Relaxed structures from a DFT study of the hcp Ru(0001) / 3.1 O atoms per nm² / CsCl-type RuAl(110) junction

They can include metastable forms and reference structures, such as a clean host or a free molecule. Learned potentials proposed many of the starting structures, and made any amorphous part.

The stack (Al39O3Ru114), relaxed in r2SCAN under constraints:
156
Lattice="7.231 0 0 2.4955 13.5281 0 0 0 33" pbc="T T F"
Ru 4.129 0.6 6.5
Ru 6.705 1.501 6.5
Ru 2.051 2.403 6.5
Ru 4.628 3.305 6.5
Ru 7.204 4.207 6.5
Ru 2.55 5.109 6.5
Ru 5.127 6.011 6.5
Ru 7.704 6.913 6.5
Ru 3.049 7.815 6.5
Ru 5.626 8.716 6.5
Ru 8.203 9.618 6.5
Ru 3.548 10.52 6.5
Ru 6.125 11.422 6.5
Ru 8.702 12.324 6.5
Ru 4.048 13.226 6.5
Ru 7.23 0.002 8.614
Ru 2.576 0.903 8.614
Ru 5.153 1.805 8.614
Ru 7.73 2.707 8.614
Ru 3.075 3.609 8.614
Ru 5.652 4.511 8.614
Ru 8.229 5.413 8.614
Ru 3.574 6.315 8.614
Ru 6.151 7.217 8.614
Ru 8.728 8.118 8.614
Ru 4.073 9.02 8.614
Ru 6.65 9.922 8.614
Ru 9.227 10.824 8.614
Ru 4.573 11.726 8.614
Ru 7.149 12.628 8.614
Ru 4.12 0.601 10.733
Ru 6.692 1.496 10.74
Ru 2.037 2.389 10.728
Ru 4.618 3.289 10.735
Ru 7.179 4.191 10.718
Ru 2.552 5.103 10.71
Ru 5.118 6.003 10.711
Ru 7.708 6.908 10.704
Ru 3.063 7.816 10.723
Ru 5.634 8.729 10.72
Ru 8.213 9.64 10.736
Ru 3.556 10.527 10.727
Ru 8.699 12.326 10.736
Ru 4.043 13.237 10.74
Ru 6.135 11.435 10.752
Ru 3.045 3.594 12.823
Ru 8.216 5.39 12.802
Ru 3.569 6.311 12.844
Ru 6.164 7.209 12.801
Ru 1.515 8.127 12.794
Ru 4.104 9.037 12.837
Ru 4.573 11.737 12.843
Ru 7.216 0.006 12.869
Ru 2.553 0.9 12.904
Ru 5.135 1.807 12.893
Ru 7.688 2.679 12.857
Ru 5.603 4.498 12.86
Ru 6.682 9.923 12.87
Ru 2.025 10.826 12.883
Ru 7.158 12.63 12.895
Ru 7.729 6.956 14.782
Ru 3.103 7.882 14.848
Ru 7.144 4.217 14.907
Ru 2.525 5.092 14.894
Ru 5.124 5.999 14.867
Ru 5.722 8.734 14.902
Ru 8.304 9.581 14.94
Ru 3.632 10.531 14.949
Ru 6.159 11.459 14.946
Ru 4.102 0.596 14.986
Ru 6.657 1.526 15.04
Ru 1.985 2.429 14.957
Ru 4.529 3.311 15.017
Ru 8.708 12.286 15.024
Ru 4.059 13.228 14.984
O 4.128 7.867 16.723
Al 8.091 5.338 16.959
Ru 7.525 2.837 17.111
Ru 5.44 4.491 17.079
Ru 7.249 10.368 17.118
Ru 0.142 0.226 17.164
Al 2.593 1.075 17.186
Ru 5.121 1.955 17.176
Ru 2.934 3.659 17.16
Al 3.415 6.286 17.159
Al 7.402 7.929 17.201
Al 2.508 11.07 17.211
Ru 4.917 12.022 17.153
Al 7.419 12.878 17.231
Al 4.817 9.443 17.284
O 1.708 6.934 17.396
O 6.585 6.26 17.54
Ru 3.811 0.233 19.309
Ru 1.441 1.899 19.301
Ru 6.33 3.568 19.325
Ru 8.699 12.027 19.307
Al 6.25 1.028 19.408
Al 3.889 2.734 19.419
Al 1.573 4.372 19.444
Ru 3.966 5.259 19.351
Al 6.311 6.178 19.378
Ru 6.339 8.741 19.379
Al 8.707 9.534 19.382
Ru 3.863 10.339 19.37
Al 6.268 11.254 19.387
Al 3.888 12.895 19.393
Ru 1.58 6.972 19.516
Al 3.975 7.819 19.546
Ru 0.24 0.209 21.505
Al 2.664 1.041 21.516
Ru 5.084 1.904 21.511
Al 7.513 2.737 21.527
Ru 2.692 3.567 21.536
Al 5.112 4.435 21.536
Ru 7.529 5.287 21.484
Ru 5.139 6.966 21.544
Al 7.503 7.835 21.543
Ru 2.681 8.658 21.542
Al 5.098 9.511 21.539
Ru 7.523 10.37 21.523
Al 2.692 11.206 21.516
Ru 5.127 12.049 21.519
Al 7.541 12.897 21.492
Al 2.745 6.098 21.569
Ru 3.863 0.208 23.645
Al 6.279 1.054 23.645
Ru 1.463 1.899 23.645
Al 3.879 2.745 23.645
Ru 6.295 3.59 23.645
Al 1.479 4.436 23.645
Ru 3.895 5.281 23.645
Al 6.311 6.127 23.645
Ru 1.495 6.972 23.645
Al 3.911 7.818 23.645
Ru 6.327 8.663 23.645
Al 8.742 9.509 23.645
Ru 3.927 10.354 23.645
Al 6.343 11.2 23.645
Ru 8.758 12.045 23.645
Al 3.943 12.891 23.645
Ru 0.248 0.208 25.776
Al 2.663 1.054 25.776
Ru 5.079 1.899 25.776
Al 7.494 2.745 25.776
Ru 2.679 3.59 25.776
Al 5.095 4.436 25.776
Ru 7.51 5.281 25.776
Al 2.695 6.127 25.776
Ru 5.111 6.972 25.776
Al 7.526 7.818 25.776
Ru 2.711 8.663 25.776
Al 5.127 9.509 25.776
Ru 7.542 10.354 25.776
Al 2.727 11.2 25.776
Ru 5.143 12.045 25.776
Al 7.558 12.891 25.776

The stack (Al39O3Ru114), relaxed in r2SCAN under constraints:
156
Lattice="7.231 0 0 2.4955 13.5281 0 0 0 33" pbc="T T F"
Ru 4.129 0.6 6.5
Ru 6.705 1.501 6.5
Ru 2.051 2.403 6.5
Ru 4.628 3.305 6.5
Ru 7.204 4.207 6.5
Ru 2.55 5.109 6.5
Ru 5.127 6.011 6.5
Ru 7.704 6.913 6.5
Ru 3.049 7.815 6.5
Ru 5.626 8.716 6.5
Ru 8.203 9.618 6.5
Ru 3.548 10.52 6.5
Ru 6.125 11.422 6.5
Ru 8.702 12.324 6.5
Ru 4.048 13.226 6.5
Ru 7.23 0.002 8.614
Ru 2.576 0.903 8.614
Ru 5.153 1.805 8.614
Ru 7.73 2.707 8.614
Ru 3.075 3.609 8.614
Ru 5.652 4.511 8.614
Ru 8.229 5.413 8.614
Ru 3.574 6.315 8.614
Ru 6.151 7.217 8.614
Ru 8.728 8.118 8.614
Ru 4.073 9.02 8.614
Ru 6.65 9.922 8.614
Ru 9.227 10.824 8.614
Ru 4.573 11.726 8.614
Ru 7.149 12.628 8.614
Ru 4.134 0.6 10.731
Ru 6.704 1.511 10.732
Ru 2.05 2.403 10.715
Ru 4.625 3.305 10.734
Ru 7.193 4.203 10.712
Ru 2.543 5.105 10.715
Ru 5.114 6.004 10.718
Ru 7.7 6.909 10.729
Ru 3.044 7.817 10.722
Ru 5.632 8.716 10.736
Ru 8.205 9.624 10.732
Ru 3.561 10.521 10.735
Ru 6.136 11.432 10.748
Ru 8.706 12.327 10.732
Ru 4.061 13.233 10.728
Ru 0.02 0.015 12.825
Ru 3.062 3.619 12.837
Ru 8.21 5.41 12.832
Ru 3.549 6.291 12.849
Ru 6.139 7.201 12.827
Ru 4.093 9.027 12.837
Ru 2.029 10.837 12.85
Ru 2.594 0.92 12.867
Ru 5.164 1.814 12.863
Ru 7.711 2.701 12.862
Ru 5.625 4.498 12.862
Ru 8.703 8.114 12.851
Ru 6.654 9.921 12.858
Ru 4.598 11.732 12.86
Ru 7.184 12.644 12.878
Ru 3.039 7.835 14.846
Ru 4.156 0.611 14.946
Ru 2.044 2.435 14.921
Ru 7.18 4.214 14.923
Ru 5.074 6.035 14.923
Ru 5.645 8.665 14.911
Ru 8.212 9.653 14.871
Ru 3.619 10.524 14.937
Ru 6.206 11.416 14.917
Ru 8.792 12.353 14.939
Ru 4.095 13.272 14.926
Ru 6.717 1.485 15.028
Ru 4.577 3.292 15.01
Ru 2.498 5.109 14.973
Ru 7.648 6.897 14.968
Ru 7.615 2.805 17.043
Ru 5.616 4.449 17.021
O 2.966 7.948 16.961
O 8.269 9.734 16.952
Al 4.628 11.835 17.02
Al 2.687 1.105 17.133
Ru 3.04 3.632 17.13
Ru 8.067 5.357 17.124
Al 3.419 6.181 17.127
Al 4.412 9.123 17.103
O 6.37 11.53 17.141
Ru 0.269 0.146 17.18
Ru 5.215 1.898 17.169
Ru 5.995 7.073 17.158
Al 8.34 8.001 17.154
Al 2.233 11.005 17.173
Al 7.548 12.907 17.205
Ru 6.427 8.66 19.16
Ru 4.014 10.428 19.212
Al 6.488 11.217 19.169
Ru 4.019 0.301 19.336
Ru 1.641 1.957 19.257
Ru 6.552 3.613 19.27
Ru 4.222 5.353 19.273
Al 6.465 1.095 19.376
Al 4.092 2.824 19.373
Al 1.784 4.456 19.356
Al 6.607 6.111 19.433
Ru 1.752 6.979 19.353
Ru 8.901 12.093 19.371
Al 4.089 12.987 19.422
Al 4.111 7.853 19.519
Al 8.865 9.535 19.512
Al 5.31 9.566 21.439
Ru 5.353 12.09 21.429
Ru 0.445 0.275 21.495
Al 2.859 1.115 21.492
Ru 5.301 1.976 21.468
Al 7.73 2.798 21.477
Ru 2.91 3.649 21.468
Al 5.324 4.501 21.486
Ru 7.749 5.326 21.482
Al 2.944 6.179 21.498
Ru 5.352 7.033 21.489
Al 7.725 7.89 21.45
Ru 2.903 8.72 21.517
Ru 7.693 10.434 21.47
Al 2.92 11.255 21.497
Al 7.739 12.966 21.491
Ru 4.072 0.267 23.597
Al 6.487 1.112 23.597
Ru 1.672 1.958 23.597
Al 4.088 2.803 23.597
Ru 6.503 3.649 23.597
Al 1.688 4.494 23.597
Ru 4.104 5.34 23.597
Al 6.519 6.185 23.597
Ru 1.704 7.031 23.597
Al 4.12 7.876 23.597
Ru 6.535 8.722 23.597
Al 8.951 9.567 23.597
Ru 4.136 10.413 23.597
Al 6.551 11.258 23.597
Ru 8.967 12.104 23.597
Al 4.152 12.949 23.597
Ru 0.456 0.267 25.728
Al 2.872 1.112 25.728
Ru 5.287 1.958 25.728
Al 7.703 2.803 25.728
Ru 2.888 3.649 25.728
Al 5.303 4.494 25.728
Ru 7.719 5.34 25.728
Al 2.904 6.185 25.728
Ru 5.319 7.031 25.728
Al 7.735 7.876 25.728
Ru 2.92 8.722 25.728
Al 5.335 9.567 25.728
Ru 7.751 10.413 25.728
Al 2.936 11.258 25.728
Ru 5.351 12.104 25.728
Al 7.767 12.949 25.728

The stack (Al39O3Ru114), relaxed in r2SCAN under constraints:
156
Lattice="7.231 0 0 2.4955 13.5281 0 0 0 33" pbc="T T F"
Ru 4.129 0.6 6.5
Ru 6.705 1.501 6.5
Ru 2.051 2.403 6.5
Ru 4.628 3.305 6.5
Ru 7.204 4.207 6.5
Ru 2.55 5.109 6.5
Ru 5.127 6.011 6.5
Ru 7.704 6.913 6.5
Ru 3.049 7.815 6.5
Ru 5.626 8.716 6.5
Ru 8.203 9.618 6.5
Ru 3.548 10.52 6.5
Ru 6.125 11.422 6.5
Ru 8.702 12.324 6.5
Ru 4.048 13.226 6.5
Ru 7.23 0.002 8.614
Ru 2.576 0.903 8.614
Ru 5.153 1.805 8.614
Ru 7.73 2.707 8.614
Ru 3.075 3.609 8.614
Ru 5.652 4.511 8.614
Ru 8.229 5.413 8.614
Ru 3.574 6.315 8.614
Ru 6.151 7.217 8.614
Ru 8.728 8.118 8.614
Ru 4.073 9.02 8.614
Ru 6.65 9.922 8.614
Ru 9.227 10.824 8.614
Ru 4.573 11.726 8.614
Ru 7.149 12.628 8.614
Ru 4.119 0.602 10.723
Ru 6.692 1.495 10.731
Ru 2.038 2.391 10.723
Ru 4.62 3.293 10.73
Ru 7.19 4.201 10.72
Ru 2.555 5.108 10.726
Ru 5.125 6.016 10.724
Ru 7.718 6.91 10.718
Ru 3.06 7.818 10.734
Ru 5.637 8.718 10.729
Ru 8.217 9.63 10.736
Ru 3.556 10.52 10.723
Ru 6.132 11.435 10.741
Ru 8.697 12.325 10.723
Ru 4.043 13.234 10.733
Ru 7.695 2.676 12.842
Ru 3.055 3.584 12.826
Ru 5.613 4.481 12.84
Ru 0.995 5.395 12.842
Ru 6.185 7.218 12.837
Ru 1.521 8.141 12.832
Ru 6.679 9.941 12.834
Ru 4.575 11.737 12.827
Ru 7.214 -0.001 12.854
Ru 2.543 0.905 12.893
Ru 5.134 1.8 12.877
Ru 3.589 6.324 12.867
Ru 4.106 9.036 12.851
Ru 2.013 10.828 12.868
Ru 7.138 12.629 12.878
Ru 7.15 4.174 14.896
Ru 2.571 5.073 14.902
Ru 5.178 6.055 14.876
Ru 7.81 6.949 14.855
Ru 3.084 7.893 14.89
Ru 5.736 8.77 14.901
Ru 8.258 9.631 14.933
Ru 3.603 10.537 14.932
Ru 4.091 0.597 14.951
Ru 6.652 1.48 15.014
Ru 1.978 2.414 14.959
Ru 4.532 3.256 15.002
Ru 6.127 11.453 14.959
Ru 8.701 12.314 14.958
Ru 4.037 13.216 14.982
O 5.384 6.413 16.9
Ru 5.544 4.36 17.05
Al 0.97 5.07 16.957
O 3.31 7.987 16.968
Ru 7.482 2.681 17.112
Al 3.539 6.237 17.107
O 8.119 6.806 17.078
Ru 7.033 10.205 17.134
Ru 0.026 0.097 17.15
Al 2.503 0.982 17.169
Ru 5.068 1.84 17.166
Ru 2.98 3.588 17.153
Al 6.643 7.738 17.175
Al 4.498 9.341 17.192
Al 2.289 10.981 17.16
Ru 4.742 11.892 17.156
Al 7.267 12.748 17.192
Ru 3.651 0.106 19.291
Ru 1.301 1.78 19.299
Ru 6.176 3.463 19.314
Ru 3.728 5.133 19.333
Ru 8.457 6.805 19.324
Ru 8.515 11.89 19.282
Al 6.095 0.901 19.405
Al 3.742 2.596 19.434
Ru 6.031 8.581 19.369
Al 8.454 9.373 19.352
Ru 3.651 10.238 19.372
Al 6.078 11.122 19.376
Al 3.716 12.78 19.385
Al 1.358 4.266 19.48
Al 6.056 6.025 19.523
Al 3.645 7.687 19.507
Ru 0.05 0.078 21.495
Al 2.479 0.912 21.507
Ru 4.898 1.775 21.503
Al 7.318 2.599 21.516
Ru 2.493 3.446 21.531
Al 4.898 4.311 21.52
Ru 7.307 5.136 21.523
Al 2.475 5.999 21.496
Al 7.294 7.678 21.489
Ru 2.444 8.537 21.513
Al 4.868 9.383 21.535
Ru 7.304 10.229 21.501
Al 2.476 11.079 21.505
Ru 4.924 11.921 21.505
Al 7.345 12.764 21.477
Ru 4.882 6.851 21.553
Ru 3.647 0.078 23.63
Al 6.063 0.924 23.63
Ru 1.248 1.769 23.63
Al 3.663 2.615 23.63
Ru 6.079 3.46 23.63
Al 1.264 4.306 23.63
Ru 3.679 5.151 23.63
Al 6.095 5.997 23.63
Ru 1.28 6.842 23.63
Al 3.695 7.688 23.63
Ru 6.111 8.533 23.63
Al 8.527 9.379 23.63
Ru 3.711 10.224 23.63
Al 6.127 11.07 23.63
Ru 8.543 11.915 23.63
Al 3.727 12.761 23.63
Ru 0.032 0.078 25.761
Al 2.447 0.924 25.761
Ru 4.863 1.769 25.761
Al 7.279 2.615 25.761
Ru 2.463 3.46 25.761
Al 4.879 4.306 25.761
Ru 7.295 5.151 25.761
Al 2.479 5.997 25.761
Ru 4.895 6.842 25.761
Al 7.311 7.688 25.761
Ru 2.495 8.533 25.761
Al 4.911 9.379 25.761
Ru 7.327 10.224 25.761
Al 2.511 11.07 25.761
Ru 4.927 11.915 25.761
Al 7.343 12.761 25.761

The stack (Al39O3Ru114), relaxed in r2SCAN under constraints:
156
Lattice="7.231 0 0 2.4955 13.5281 0 0 0 33" pbc="T T F"
Ru 4.129 0.6 6.5
Ru 6.705 1.501 6.5
Ru 2.051 2.403 6.5
Ru 4.628 3.305 6.5
Ru 7.204 4.207 6.5
Ru 2.55 5.109 6.5
Ru 5.127 6.011 6.5
Ru 7.704 6.913 6.5
Ru 3.049 7.815 6.5
Ru 5.626 8.716 6.5
Ru 8.203 9.618 6.5
Ru 3.548 10.52 6.5
Ru 6.125 11.422 6.5
Ru 8.702 12.324 6.5
Ru 4.048 13.226 6.5
Ru 7.23 0.002 8.614
Ru 2.576 0.903 8.614
Ru 5.153 1.805 8.614
Ru 7.73 2.707 8.614
Ru 3.075 3.609 8.614
Ru 5.652 4.511 8.614
Ru 8.229 5.413 8.614
Ru 3.574 6.315 8.614
Ru 6.151 7.217 8.614
Ru 8.728 8.118 8.614
Ru 4.073 9.02 8.614
Ru 6.65 9.922 8.614
Ru 9.227 10.824 8.614
Ru 4.573 11.726 8.614
Ru 7.149 12.628 8.614
Ru 4.132 0.6 10.722
Ru 6.71 1.516 10.73
Ru 2.049 2.404 10.726
Ru 4.617 3.315 10.735
Ru 7.197 4.205 10.716
Ru 2.541 5.1 10.732
Ru 5.11 6.002 10.715
Ru 7.698 6.908 10.715
Ru 3.038 7.806 10.724
Ru 5.633 8.72 10.724
Ru 8.203 9.62 10.725
Ru 3.556 10.517 10.727
Ru 6.14 11.429 10.735
Ru 8.709 12.324 10.723
Ru 4.059 13.234 10.741
Ru 0.006 0.016 12.836
Ru 5.147 1.82 12.823
Ru 8.207 5.416 12.842
Ru 3.543 6.292 12.849
Ru 6.124 7.209 12.816
Ru 4.08 9.008 12.826
Ru 2.023 10.825 12.84
Ru 4.599 11.713 12.837
Ru 2.6 0.91 12.867
Ru 7.721 2.713 12.885
Ru 3.059 3.615 12.879
Ru 5.614 4.514 12.866
Ru 8.697 8.111 12.857
Ru 6.659 9.94 12.875
Ru 7.189 12.636 12.873
Ru 4.192 0.596 14.948
Ru 6.69 1.551 14.945
Ru 7.168 4.227 14.929
Ru 5.08 6.043 14.934
Ru 2.995 7.837 14.921
Ru 5.641 8.726 14.937
Ru 8.258 9.649 14.894
Ru 3.573 10.505 14.907
Ru 6.139 11.475 14.909
Ru 8.817 12.32 14.934
Ru 4.074 13.233 14.868
Ru 2.031 2.36 14.989
Ru 4.593 3.31 15.013
Ru 2.474 5.12 15
Ru 7.629 6.919 14.956
Ru 5.494 4.622 17.037
Ru 3.494 6.277 17.041
Al 4.03 8.957 16.998
Al 6.585 9.845 17.039
Ru 0.366 0.451 17.095
Ru 5.304 1.991 17.141
Ru 3.1 3.735 17.145
Ru 8.144 5.404 17.135
Ru 5.987 7.193 17.144
Al 8.606 7.84 17.087
Al 2.936 1.014 17.177
Al 0.555 2.918 17.152
Al 3.272 11.53 17.185
Al 7.789 12.916 17.173
O 4.595 12.849 17.48
O 8.293 9.523 17.646
O 6.695 11.537 17.559
Ru 1.89 2.047 19.241
Ru 4.384 10.385 19.201
Ru 6.731 3.751 19.262
Ru 4.426 5.408 19.265
Ru 2.102 7.053 19.336
Ru 6.868 8.717 19.319
Al 2.022 9.67 19.309
Ru 9.237 12.25 19.325
Ru 4.355 0.406 19.38
Al 6.727 1.247 19.374
Al 4.32 2.901 19.365
Al 1.958 4.554 19.375
Al 6.891 6.224 19.365
Al 4.478 7.898 19.389
Al 6.821 11.344 19.421
Al 4.408 13.041 19.365
Ru 3.174 3.731 21.448
Ru 5.627 7.09 21.448
Ru 3.21 8.789 21.438
Al 5.637 9.629 21.443
Ru 8.058 10.482 21.431
Al 3.23 11.315 21.437
Ru 5.617 12.178 21.427
Ru 0.716 0.335 21.46
Al 3.101 1.201 21.464
Ru 5.555 2.036 21.463
Al 0.747 2.868 21.455
Al 5.603 4.557 21.473
Ru 8.013 5.404 21.465
Al 3.211 6.256 21.496
Al 8.045 7.945 21.475
Al 8.03 13.014 21.492
Ru 4.358 0.338 23.575
Al 6.773 1.183 23.575
Ru 1.958 2.029 23.575
Al 4.374 2.874 23.575
Ru 6.789 3.72 23.575
Al 1.974 4.565 23.575
Ru 4.39 5.411 23.575
Al 6.805 6.256 23.575
Ru 1.99 7.102 23.575
Al 4.406 7.947 23.575
Ru 6.821 8.793 23.575
Al 2.006 9.638 23.575
Ru 4.421 10.484 23.575
Al 6.837 11.329 23.575
Ru 9.253 12.175 23.575
Al 4.437 13.02 23.575
Ru 0.742 0.338 25.706
Al 3.158 1.183 25.706
Ru 5.573 2.029 25.706
Al 0.758 2.874 25.706
Ru 3.174 3.72 25.706
Al 5.589 4.565 25.706
Ru 8.005 5.411 25.706
Al 3.19 6.256 25.706
Ru 5.605 7.102 25.706
Al 8.021 7.947 25.706
Ru 3.206 8.793 25.706
Al 5.621 9.638 25.706
Ru 8.037 10.484 25.706
Al 3.222 11.329 25.706
Ru 5.637 12.175 25.706
Al 8.053 13.02 25.706

The stack (Al39O3Ru114), relaxed in r2SCAN under constraints:
156
Lattice="7.231 0 0 2.4955 13.5281 0 0 0 33" pbc="T T F"
Ru 4.129 0.6 6.5
Ru 6.705 1.501 6.5
Ru 2.051 2.403 6.5
Ru 4.628 3.305 6.5
Ru 7.204 4.207 6.5
Ru 2.55 5.109 6.5
Ru 5.127 6.011 6.5
Ru 7.704 6.913 6.5
Ru 3.049 7.815 6.5
Ru 5.626 8.716 6.5
Ru 8.203 9.618 6.5
Ru 3.548 10.52 6.5
Ru 6.125 11.422 6.5
Ru 8.702 12.324 6.5
Ru 4.048 13.226 6.5
Ru 7.23 0.002 8.614
Ru 2.576 0.903 8.614
Ru 5.153 1.805 8.614
Ru 7.73 2.707 8.614
Ru 3.075 3.609 8.614
Ru 5.652 4.511 8.614
Ru 8.229 5.413 8.614
Ru 3.574 6.315 8.614
Ru 6.151 7.217 8.614
Ru 8.728 8.118 8.614
Ru 4.073 9.02 8.614
Ru 6.65 9.922 8.614
Ru 9.227 10.824 8.614
Ru 4.573 11.726 8.614
Ru 7.149 12.628 8.614
Ru 4.119 0.593 10.716
Ru 6.708 1.493 10.74
Ru 2.045 2.404 10.72
Ru 4.633 3.303 10.732
Ru 7.21 4.215 10.73
Ru 2.555 5.113 10.733
Ru 5.133 6.022 10.731
Ru 7.71 6.921 10.741
Ru 3.051 7.825 10.729
Ru 5.63 8.719 10.724
Ru 8.2 9.625 10.735
Ru 3.544 10.519 10.713
Ru 6.124 11.422 10.722
Ru 8.694 12.32 10.717
Ru 4.039 13.222 10.728
Ru 2.548 0.888 12.837
Ru 5.142 1.781 12.82
Ru 3.098 3.601 12.838
Ru 5.65 4.522 12.834
Ru 4.568 11.74 12.836
Ru 9.722 13.516 12.845
Ru 7.7 2.7 12.858
Ru 1.009 5.425 12.852
Ru 3.606 6.339 12.859
Ru 6.169 7.231 12.865
Ru 1.513 8.146 12.854
Ru 4.082 9.033 12.852
Ru 6.653 9.94 12.858
Ru 9.221 10.809 12.873
Ru 7.131 12.618 12.867
Ru 2.052 2.42 14.84
Ru 2.622 5.113 14.847
Ru 4.098 0.62 14.917
Ru 4.667 3.265 14.893
Ru 7.175 4.245 14.87
Ru 5.176 6.029 14.94
Ru 5.65 8.743 14.939
Ru 3.573 10.545 14.933
Ru 8.677 12.32 14.927
Ru 6.664 1.474 14.964
Ru 7.752 6.937 14.951
Ru 3.073 7.84 14.964
Ru 8.208 9.614 15.025
Ru 6.108 11.45 14.98
Ru 4.032 13.21 14.989
O 2.014 2.563 16.954
O 7.242 4.299 16.958
Ru 2.059 10.777 17.042
O 2.762 5.081 17.093
Al 3.862 6.558 17.081
Al 6.377 7.489 17.129
Ru 4.075 9.154 17.057
Ru 4.496 11.683 17.149
Ru 9.556 13.427 17.134
Al 2.328 0.768 17.191
Ru 5.04 1.491 17.164
Al 7.373 2.573 17.174
Al 3.609 3.5 17.159
Al 1.057 5.677 17.173
Ru 1.661 8.225 17.188
Ru 6.717 9.994 17.158
Al 7.016 12.534 17.188
Ru 5.422 3.217 19.215
Ru 5.417 8.314 19.278
Ru 3.128 10.018 19.286
Ru 8.066 11.684 19.299
Ru 5.677 13.424 19.308
Ru 0.708 1.559 19.398
Ru 3.041 4.971 19.362
Ru 7.835 6.661 19.36
Al 7.878 9.19 19.405
Al 5.596 10.872 19.393
Al 3.251 12.545 19.387
Al 5.572 0.664 19.504
Al 5.475 5.766 19.466
Al 3.01 7.516 19.464
Al 3.097 2.381 19.591
Al 7.844 4.111 19.584
Al 1.921 0.718 21.532
Al 6.701 2.434 21.505
Al 4.297 4.106 21.499
Al 1.869 5.809 21.528
Ru 4.283 6.642 21.523
Al 6.69 7.497 21.53
Ru 1.897 8.363 21.527
Al 4.331 9.174 21.521
Ru 6.744 10.028 21.508
Al 9.165 10.884 21.523
Ru 4.365 11.707 21.5
Al 6.795 12.559 21.514
Ru 9.226 13.403 21.539
Ru 4.327 1.567 21.554
Ru 1.887 3.269 21.576
Ru 6.681 4.964 21.562
Al 5.485 0.728 23.649
Ru 0.67 1.573 23.649
Al 3.086 2.419 23.649
Ru 5.501 3.264 23.649
Al 7.917 4.11 23.649
Ru 3.102 4.955 23.649
Al 5.517 5.801 23.649
Ru 7.933 6.646 23.649
Al 3.118 7.492 23.649
Ru 5.533 8.337 23.649
Al 7.949 9.183 23.649
Ru 3.134 10.028 23.649
Al 5.549 10.874 23.649
Ru 7.965 11.719 23.649
Al 3.15 12.565 23.649
Ru 5.565 13.41 23.649
Al 1.87 0.728 25.78
Ru 4.285 1.573 25.78
Al 6.701 2.419 25.78
Ru 1.886 3.264 25.78
Al 4.301 4.11 25.78
Ru 6.717 4.955 25.78
Al 1.902 5.801 25.78
Ru 4.317 6.646 25.78
Al 6.733 7.492 25.78
Ru 1.918 8.337 25.78
Al 4.333 9.183 25.78
Ru 6.749 10.028 25.78
Al 9.165 10.874 25.78
Ru 4.349 11.719 25.78
Al 6.765 12.565 25.78
Ru 9.181 13.41 25.78
